Relaxed structures: R-3m RbErO2(10-11) on I-42d AgAlSe2(110)

4 cells of RbErO2(10-11) on 2 of AgAlSe2(110), with [01-1-1] along [1-11]; the film is strained by +1.9% and +0.7% in the plane and −0.8% along its normal. The learned potential PET-MAD placed the film on the substrate, for up to three pairs of terminations. DFT then relaxed up to 6 Å on each side of the interface, with the rest of the substrate held and the rest of the film rigid, and the same atoms of each slab alone.

The interface (18 Ag, 18 Al, 28 Er, 56 O, 28 Rb and 36 Se atoms), relaxed in r2SCAN+rVV10:
184
Lattice="6.8866 0 0 -3.401 13.3466 0 0 0 53.76" pbc="T T F"
Se 0.319 2.667 6.541
Se -1.382 9.34 6.541
Se 2.602 5.794 7.213
Se 0.901 12.468 7.213
Ag 6.604 0.434 7.651
Al 2.09 3.531 7.69
Ag 4.903 7.108 7.651
Al 0.389 10.205 7.69
Ag -0.524 3.204 8.953
Ag -2.224 9.877 8.953
Se 3.681 2.456 9.079
Se 1.981 9.13 9.079
Al 3.422 0.069 9.199
Al 1.721 6.742 9.199
Se -0.511 5.883 9.423
Se -2.211 12.556 9.423
Se 2.892 5.981 11.168
Se 1.191 12.655 11.168
Ag 2.584 3.347 11.327
Al 5.172 6.665 11.329
Ag 0.884 10.02 11.327
Al 3.472 13.338 11.329
Se 0.114 2.384 11.443
Se -1.586 9.058 11.443
Se -0.722 5.718 13.276
Se -2.422 12.391 13.276
Ag 3.443 0 13.43
Al -0.85 3.337 13.43
Ag 1.743 6.673 13.43
Al -2.551 10.01 13.43
Se 3.761 2.624 13.584
Se 2.06 9.297 13.584
Se 0.318 2.624 15.389
Se -1.383 9.297 15.389
Ag 0 0 15.543
Al 2.593 3.337 15.543
Ag -1.7 6.673 15.543
Al 0.893 10.01 15.543
Se 2.722 5.718 15.697
Se 1.021 12.391 15.697
Se 3.572 2.381 17.502
Se 1.871 9.054 17.502
Al 3.443 0 17.656
Ag -0.85 3.337 17.656
Al 1.743 6.673 17.656
Ag -2.551 10.01 17.656
Se -0.533 5.961 17.81
Se -2.233 12.634 17.81
Se 1.263 12.452 19.484
Ag 2.586 3.576 19.645
Se 2.9 6.143 19.724
Al 3.47 13.331 19.733
Se 0.219 2.362 19.833
Al -1.653 6.745 19.789
Se -1.61 9.121 20.007
Ag 0.982 9.793 20.023
Se 3.874 2.347 21.624
Se -0.547 5.729 21.677
Se -2.622 12.318 21.735
Ag -0.049 12.843 21.651
Al -0.81 3.349 21.767
Al 4.188 9.902 22.024
Ag 2.073 6.272 22.439
Se 1.942 9.137 22.432
Ag 5.848 0.537 22.919
Al 2.467 3.441 23.151
Se 0.314 2.729 23.771
Se -1.498 9.305 23.994
Ag -0.356 6.465 24.161
Se 0.542 12.67 24.166
Se 3.509 5.071 24.319
Al 0.676 10.331 24.303
Rb -2.653 12.476 25.219
Rb 2.781 7.856 25.534
O 1.057 9.981 25.961
O 0.137 6.77 26.218
O -0.575 3.379 26.543
O 2.288 13.32 26.762
Er 4.934 1.944 27.241
Er -1.286 5.232 27.156
Er -0.515 8.651 27.162
Er 0.634 12.075 27.218
O 3.136 0.569 27.888
O 4.711 7.402 27.874
O -1.148 10.683 27.861
O 3.955 3.955 27.962
Rb 1.462 2.796 28.087
Rb 2.123 6.061 28.278
Rb 3.084 9.645 28.397
Rb -2.823 12.93 28.614
O 0.357 8.456 29.103
O -0.529 5.182 29.184
O 1.278 11.746 29.248
O 5.537 1.794 29.299
Er 3.863 0.455 30.046
Er 4.709 3.782 30.024
Er -1.348 7.113 30.007
Er -0.421 10.456 30.014
O 3.054 2.412 30.804
O 3.914 5.79 30.805
O -2.091 9.122 30.783
O -1.186 12.422 30.811
Rb 0.392 1.359 31.456
Rb 1.263 4.696 31.456
Rb 2.135 8.033 31.456
Rb 3.006 11.369 31.456
O 4.655 0.206 32.116
O 5.526 3.543 32.116
O -0.489 6.88 32.116
O 0.382 10.216 32.116
Er 3.833 2.248 32.91
Er 4.704 5.585 32.91
Er -1.311 8.922 32.91
Er -0.44 12.258 32.91
O 2.138 0.957 33.704
O 3.009 4.294 33.704
O 3.88 7.63 33.704
O -2.135 10.967 33.704
Rb 0.386 3.142 34.363
Rb 1.257 6.478 34.363
Rb 2.129 9.815 34.363
Rb 3 13.152 34.363
O 4.648 1.989 35.023
O 5.52 5.326 35.023
O -0.495 8.662 35.023
O 0.376 11.999 35.023
Er 2.955 0.694 35.817
Er 3.826 4.031 35.817
Er 4.698 7.368 35.817
Er -1.317 10.704 35.817
O 2.131 2.74 36.611
O 3.003 6.077 36.611
O 3.874 9.413 36.611
O -2.141 12.75 36.611
Rb 6.395 1.588 37.27
Rb 0.379 4.924 37.27
Rb 1.251 8.261 37.27
Rb 2.122 11.598 37.27
O 3.771 0.435 37.93
O 4.642 3.772 37.93
O -1.373 7.108 37.93
O -0.502 10.445 37.93
Er 2.949 2.477 38.724
Er 3.82 5.814 38.724
Er -2.195 9.15 38.724
Er -1.324 12.487 38.724
O 1.254 1.186 39.518
O 2.125 4.522 39.518
O 2.996 7.859 39.518
O 3.868 11.196 39.518
Rb 5.517 0.034 40.177
Rb -0.498 3.37 40.177
Rb 0.373 6.707 40.177
Rb 1.244 10.044 40.177
O 3.74 2.29 40.861
O 4.611 5.625 40.854
O -1.404 8.963 40.861
O -0.533 12.298 40.854
Er 2.078 0.93 41.663
Er 2.955 4.284 41.666
Er 3.821 7.604 41.663
Er -2.189 10.957 41.666
O 1.241 2.945 42.462
O 2.085 6.283 42.498
O 2.984 9.618 42.462
O -3.059 12.957 42.498
Rb 5.429 1.845 43.419
Rb 0.286 8.518 43.419
Rb -0.597 5.201 43.452
Rb 1.146 11.874 43.452
O 2.828 0.72 43.79
O 3.73 4.101 43.804
O 4.571 7.393 43.79
O -1.413 10.774 43.804
Er 2.003 2.739 44.491
Er 3.746 9.413 44.491
Er 2.778 6.106 44.571
Er -2.366 12.78 44.571
O 0.505 1.414 45.425
O 1.369 4.628 45.445
O 2.248 8.087 45.425
O 3.112 11.302 45.445
Rb -0.273 3.341 47.119
Rb 1.47 10.014 47.119

The strained slab of R-3m RbErO2(10-11) alone (28 Er, 56 O and 28 Rb atoms), relaxed in r2SCAN+rVV10:
112
Lattice="6.8866 0 0 -3.401 13.3466 0 0 0 35.84" pbc="T T F"
Rb 0.301 1.314 6.942
Rb 2.044 7.988 6.942
O 5.406 0.068 8.439
O 0.262 6.742 8.439
O -0.623 3.273 8.458
O 1.119 9.947 8.458
Er -1.138 5.255 9.284
Er 0.605 11.928 9.284
Er 4.767 1.953 9.363
Er -0.377 8.626 9.363
O 3.056 0.586 10.004
O 3.966 3.971 10.026
O 4.798 7.259 10.004
O -1.178 10.644 10.026
Rb 1.362 2.849 10.425
Rb 2.249 6.152 10.395
Rb 3.105 9.522 10.425
Rb -2.895 12.826 10.395
O 5.516 1.751 11.346
O -0.469 5.088 11.31
O 0.372 8.424 11.346
O 1.274 11.762 11.311
Er 3.824 0.406 12.132
Er 4.703 3.759 12.135
Er -1.32 7.079 12.132
Er -0.441 10.432 12.135
O 3.056 2.398 12.906
O 3.928 5.735 12.913
O -2.088 9.071 12.906
O -1.216 12.408 12.913
Rb 0.392 1.324 13.565
Rb 1.263 4.66 13.565
Rb 2.134 7.997 13.565
Rb 3.006 11.334 13.565
O 4.654 0.171 14.225
O 5.526 3.508 14.225
O -0.49 6.844 14.225
O 0.382 10.181 14.225
Er 3.832 2.213 15.019
Er 4.704 5.55 15.019
Er -1.312 8.886 15.019
Er -0.44 12.223 15.019
O 2.137 0.922 15.813
O 3.009 4.258 15.813
O 3.88 7.595 15.813
O -2.135 10.932 15.813
Rb 0.385 3.106 16.472
Rb 1.257 6.443 16.472
Rb 2.128 9.78 16.472
Rb 2.999 13.116 16.472
O 4.648 1.954 17.132
O 5.519 5.29 17.132
O -0.496 8.627 17.132
O 0.375 11.964 17.132
Er 2.954 0.659 17.926
Er 3.826 3.996 17.926
Er 4.697 7.332 17.926
Er -1.318 10.669 17.926
O 2.131 2.704 18.72
O 3.002 6.041 18.72
O 3.874 9.378 18.72
O -2.142 12.714 18.72
Rb 6.394 1.552 19.379
Rb 0.379 4.889 19.379
Rb 1.25 8.226 19.379
Rb 2.122 11.562 19.379
O 3.77 0.4 20.039
O 4.641 3.736 20.039
O -1.374 7.073 20.039
O -0.502 10.41 20.039
Er 2.948 2.442 20.833
Er 3.82 5.778 20.833
Er -2.196 9.115 20.833
Er -1.324 12.452 20.833
O 1.253 1.15 21.627
O 2.124 4.487 21.627
O 2.996 7.824 21.627
O 3.867 11.16 21.627
Rb -0.499 3.335 22.286
Rb 0.373 6.672 22.286
Rb 1.244 10.008 22.286
Rb 2.115 13.345 22.286
O 3.74 2.254 22.971
O 4.611 5.589 22.963
O -1.404 8.928 22.971
O -0.533 12.263 22.963
Er 2.078 0.895 23.772
Er 2.955 4.248 23.775
Er 3.82 7.568 23.772
Er -2.189 10.921 23.775
O 1.24 2.909 24.571
O 2.084 6.248 24.608
O 2.983 9.583 24.571
O -3.059 12.921 24.608
Rb 5.429 1.81 25.527
Rb 0.285 8.483 25.527
Rb -0.598 5.166 25.561
Rb 1.145 11.839 25.561
O 2.827 0.685 25.899
O 3.73 4.065 25.913
O 4.57 7.358 25.899
O -1.414 10.739 25.913
Er 2.002 2.704 26.6
Er 3.745 9.377 26.6
Er 2.777 6.071 26.68
Er -2.367 12.744 26.68
O 0.505 1.379 27.534
O 2.247 8.052 27.534
O 1.368 4.593 27.554
O 3.111 11.266 27.554
Rb -0.273 3.305 29.228
Rb 1.47 9.979 29.228
